Relaxed crystal structures

Cs12KAu4 (Im-3), relaxed in r2SCAN:
{"group": "Im-3", "cell": {"a": 13.882}, "sites": [["Cs", "24g", 0, 0.1923, 0.3047], ["K", "2a", 0, 0, 0], ["Au", "8c", 0.25, 0.25, 0.25]]}

K3Au3Ga (C2/m), relaxed in r2SCAN:
{"group": "C2/m", "cell": {"a": 11.561, "b": 4.731, "c": 15.597, "beta": 109.16}, "sites": [["K", "4i", 0.0363, 0, 0.2667], ["K", "4i", 0.1768, 0, 0.5771], ["K", "4i", 0.3553, 0, 0.8727], ["Au", "4i", 0.1048, 0, 0.9654], ["Au", "4i", 0.3358, 0, 0.2472], ["Au", "4i", 0.4784, 0, 0.5836], ["Ga", "4i", 0.3331, 0, 0.0809]]}

KAu3In4 (P4/mmm), relaxed in r2SCAN:
{"group": "P4/mmm", "cell": {"a": 4.707, "c": 9.064}, "sites": [["K", "1a", 0, 0, 0], ["Au", "1b", 0, 0, 0.5], ["Au", "2h", 0.5, 0.5, 0.1527], ["In", "4i", 0, 0.5, 0.3205]]}

KAu3In4 (Pnma), relaxed in r2SCAN:
{"group": "Pnma", "cell": {"a": 16.549, "b": 4.515, "c": 11.043}, "sites": [["K", "4c", 0.3692, 0.25, 0.5428], ["In", "4c", -0.0146, 0.25, 0.2268], ["In", "4c", 0.0832, 0.25, 0.5121], ["In", "4c", 0.2984, 0.25, 0.1529], ["In", "4c", 0.2647, 0.25, 0.8784], ["Au", "4c", 0.4418, 0.25, 0.8502], ["Au", "4c", 0.1177, 0.25, 0.7584], ["Au", "4c", 0.1579, 0.25, 0.2828]]}

CsAu3In4 (Pnma), no spin, relaxed in r2SCAN:
{"group": "Pnma", "cell": {"a": 14.129, "b": 4.546, "c": 14.788}, "sites": [["Cs", "4c", 0.3513, 0.25, 0.4208], ["In", "4c", 0.0023, 0.25, 0.2908], ["In", "4c", 0.0805, 0.25, 0.4964], ["In", "4c", 0.3044, 0.25, 0.0903], ["In", "4c", 0.3082, 0.25, 0.7346], ["Au", "4c", 0.4101, 0.25, 0.8915], ["Au", "4c", 0.1202, 0.25, 0.6835], ["Au", "4c", 0.1215, 0.25, 0.1464]]}

KAu2Cd3 (C2/m), relaxed in r2SCAN:
{"group": "C2/m", "cell": {"a": 16.336, "b": 4.713, "c": 9.042, "beta": 115.63}, "sites": [["K", "4i", 0.1535, 0, 0.0935], ["Au", "4i", 0.1682, 0, 0.6215], ["Au", "4i", 0.4876, 0, 0.8432], ["Cd", "4i", 0.0078, 0, 0.3268], ["Cd", "4i", 0.321, 0, 0.5586], ["Cd", "4i", 0.3953, 0, 0.3053]]}

KAu2Cd3 (P6/mmm), relaxed in r2SCAN:
{"group": "P6/mmm", "cell": {"a": 6.328, "c": 4.276}, "sites": [["K", "1a", 0, 0, 0], ["Au", "2c", "1/3", "2/3", 0], ["Cd", "3g", 0.5, 0, 0.5]]}

KAu2Cd3 (C2/m), relaxed in LDA:
{"group": "C2/m", "cell": {"a": 15.432, "b": 4.632, "c": 9.088, "beta": 116.2}, "sites": [["K", "4i", 0.1561, 0, 0.0963], ["Au", "4i", 0.1662, 0, 0.62], ["Au", "4i", 0.4882, 0, 0.8482], ["Cd", "4i", 0.0082, 0, 0.3164], ["Cd", "4i", 0.323, 0, 0.5551], ["Cd", "4i", 0.4012, 0, 0.3154]]}

KAuHg (C2/m), relaxed in r2SCAN:
{"group": "C2/m", "cell": {"a": 11.479, "b": 4.918, "c": 7.986, "beta": 132.25}, "sites": [["K", "4i", 0.0583, 0, 0.3081], ["Au", "4i", 0.3478, 0, 0.2931], ["Hg", "4i", 0.3286, 0, 0.9022]]}

K3Au3Tl2 (Cmcm), relaxed in r2SCAN:
{"group": "Cmcm", "cell": {"a": 4.877, "b": 12.294, "c": 16.133}, "sites": [["K", "4c", 0, 0.1256, 0.25], ["K", "8f", 0, 0.4231, 0.115], ["Au", "4c", 0, 0.8207, 0.25], ["Au", "8f", 0, 0.1051, 0.0311], ["Tl", "8f", 0, 0.285, 0.5872]]}

KAuHg (Pnma), relaxed in r2SCAN:
{"group": "Pnma", "cell": {"a": 7.996, "b": 4.936, "c": 8.398}, "sites": [["K", "4c", 0.0053, 0.25, 0.6925], ["Hg", "4c", 0.1766, 0.25, 0.0829], ["Au", "4c", 0.8033, 0.25, 0.0968]]}

KAuTl (Pnma), relaxed in r2SCAN:
{"group": "Pnma", "cell": {"a": 8.123, "b": 4.884, "c": 8.831}, "sites": [["K", "4c", 0.0176, 0.25, 0.6765], ["Tl", "4c", 0.1551, 0.25, 0.0712], ["Au", "4c", 0.7922, 0.25, 0.1162]]}
